Relaxed structures: Fm-3m TaN(100) on Fm-3m Co(100)

5 cells of TaN(100) on 8 of Co(100), with [031] along [001]; the film is strained by +0.9% and +0.9% in the plane and −0.1% along its normal. The learned potential PET-MAD placed the film on the substrate, for up to three pairs of terminations. DFT then relaxed up to 6 Å on each side of the interface, with the rest of the substrate held and the rest of the film rigid, and the same atoms of each slab alone.

The interface (56 Co, 30 N and 30 Ta atoms), relaxed in r2SCAN+rVV10:
116
Lattice="4.953 4.953 0 -4.953 4.953 0 0 0 38.4" pbc="T T F"
Co 0 0 7.123
Co -2.477 2.477 7.123
Co 0 2.477 7.123
Co 2.477 2.477 7.123
Co -2.477 4.953 7.123
Co 0 4.953 7.123
Co 2.477 4.953 7.123
Co 0 7.429 7.123
Co -1.238 1.238 8.874
Co 1.238 1.238 8.874
Co -3.715 3.715 8.874
Co -1.238 3.715 8.874
Co 1.238 3.715 8.874
Co 3.715 3.715 8.874
Co -1.238 6.191 8.874
Co 1.238 6.191 8.874
Co 0 0 10.625
Co -2.477 2.477 10.625
Co 0 2.477 10.625
Co 2.477 2.477 10.625
Co -2.477 4.953 10.625
Co 0 4.953 10.625
Co 2.477 4.953 10.625
Co 0 7.429 10.625
Co -1.238 1.238 12.376
Co 1.238 1.238 12.376
Co -3.715 3.715 12.376
Co -1.238 3.715 12.376
Co 1.238 3.715 12.376
Co 3.715 3.715 12.376
Co -1.238 6.191 12.376
Co 1.238 6.191 12.376
Co 0 2.494 14.139
Co 2.461 4.948 14.141
Co -2.459 4.956 14.144
Co -0.004 4.968 14.149
Co -2.464 7.432 14.145
Co 0 7.417 14.146
Co 2.465 7.435 14.138
Co 0.003 9.896 14.136
Co -3.684 6.21 15.818
Co 3.685 6.196 15.784
Co -3.693 3.699 15.878
Co 1.213 3.747 15.881
Co -1.239 3.757 15.903
Co 1.203 6.189 15.947
Co -1.223 8.626 15.868
Co -1.201 6.183 16.027
Co 4.893 4.981 17.45
Co 0.035 2.398 17.506
Co -2.378 2.489 17.575
Co 2.442 2.533 17.587
Co 2.494 4.99 17.566
Co -2.611 4.981 17.66
Co 0.159 7.499 17.819
Co -0.044 4.842 17.885
Ta -1.374 6.528 19.648
Ta 4.576 4.67 19.717
Ta 0.735 2.644 19.758
Ta -2.242 3.602 19.802
Ta 1.712 5.716 19.802
N -0.251 4.601 20.081
N 0.644 7.67 20.097
N 2.646 3.715 20.235
N -3.374 5.586 20.219
N -1.243 1.656 20.275
N -1.324 6.585 21.708
N -2.311 3.65 22.166
N 1.664 5.671 22.179
N 0.671 2.666 22.252
Ta 2.721 3.467 22.342
N 4.628 4.672 22.301
Ta -0.342 4.772 22.344
Ta 0.48 7.571 22.297
Ta -1.351 1.71 22.369
Ta -3.157 5.684 22.363
N -1.049 1.55 24.446
N 2.401 3.99 24.356
N -0.142 4.648 24.427
Ta 1.726 5.892 24.439
N 0.826 7.849 24.377
Ta 0.912 2.519 24.5
Ta -2.099 3.525 24.461
N -3.303 5.4 24.453
Ta -1.274 6.555 24.488
Ta -0.501 9.367 24.487
Ta -1.33 1.608 26.515
Ta 2.633 3.589 26.515
Ta -0.339 4.58 26.515
Ta -3.311 5.571 26.515
Ta 0.652 7.552 26.515
N 0.638 2.592 26.711
N -2.334 3.583 26.711
N 1.628 5.564 26.711
N -1.343 6.555 26.711
N -0.353 9.527 26.711
N -1.267 1.633 28.717
N 2.695 3.614 28.717
N -0.277 4.604 28.717
N -3.248 5.595 28.717
N 0.714 7.576 28.717
Ta 0.714 2.62 28.959
Ta -2.258 3.611 28.959
Ta 1.704 5.592 28.959
Ta -1.267 6.583 28.959
Ta -0.277 9.555 28.959
Ta -1.335 1.588 30.879
Ta 2.627 3.569 30.879
Ta -0.344 4.56 30.879
Ta -3.316 5.551 30.879
Ta 0.646 7.532 30.879
N 0.649 2.581 31.233
N -2.323 3.572 31.233
N 1.64 5.553 31.233
N -1.332 6.544 31.233
N -0.341 9.515 31.233

The strained slab of Fm-3m TaN(100) alone (30 N and 30 Ta atoms), relaxed in r2SCAN+rVV10:
60
Lattice="4.953 4.953 0 -4.953 4.953 0 0 0 25.6" pbc="T T F"
N -0.797 2.043 7.001
N 3.176 4.023 7.023
N 0.205 5.009 7.002
N -2.77 6.006 6.99
N 1.185 7.987 7.008
Ta 1.184 3.023 7.405
Ta -1.785 4.031 7.402
Ta -4.744 5.027 7.406
Ta 2.178 6.009 7.408
Ta -0.791 6.987 7.406
Ta -0.823 2.027 9.336
Ta 3.132 4.02 9.342
Ta 0.171 5.013 9.336
Ta -2.805 5.998 9.333
Ta 1.154 7.972 9.338
N 1.161 3.03 9.586
N -1.804 4.018 9.581
N -4.776 5.005 9.587
N 2.156 6.003 9.592
N -0.822 6.995 9.587
N -0.721 2.078 11.531
N 3.242 4.061 11.536
N 0.272 5.05 11.533
N -2.701 6.039 11.528
N 1.26 8.022 11.533
Ta -1.695 4.061 11.85
Ta 1.275 3.067 11.851
Ta -4.667 5.054 11.852
Ta 2.266 6.044 11.853
Ta -0.707 7.033 11.851
Ta -1.05 1.929 13.821
Ta 2.913 3.911 13.821
Ta -0.059 4.901 13.821
Ta -3.031 5.892 13.821
Ta 0.932 7.873 13.821
N 0.918 2.914 14.017
N -2.054 3.904 14.017
N 4.88 4.895 14.017
N 1.908 5.886 14.017
N -1.063 6.876 14.017
N -0.987 1.954 16.022
N 2.975 3.935 16.022
N 0.003 4.926 16.022
N -2.968 5.916 16.022
N 0.994 7.897 16.022
Ta 0.994 2.942 16.265
Ta -1.978 3.932 16.265
Ta 1.984 5.913 16.265
Ta -0.987 6.904 16.265
Ta 0.003 9.876 16.265
Ta -1.055 1.909 18.184
Ta 2.908 3.891 18.184
Ta -0.064 4.881 18.184
Ta -3.036 5.872 18.184
Ta 0.926 7.853 18.184
N 0.929 2.902 18.538
N -2.043 3.893 18.538
N 1.92 5.874 18.538
N -1.052 6.865 18.538
N -0.061 9.837 18.538
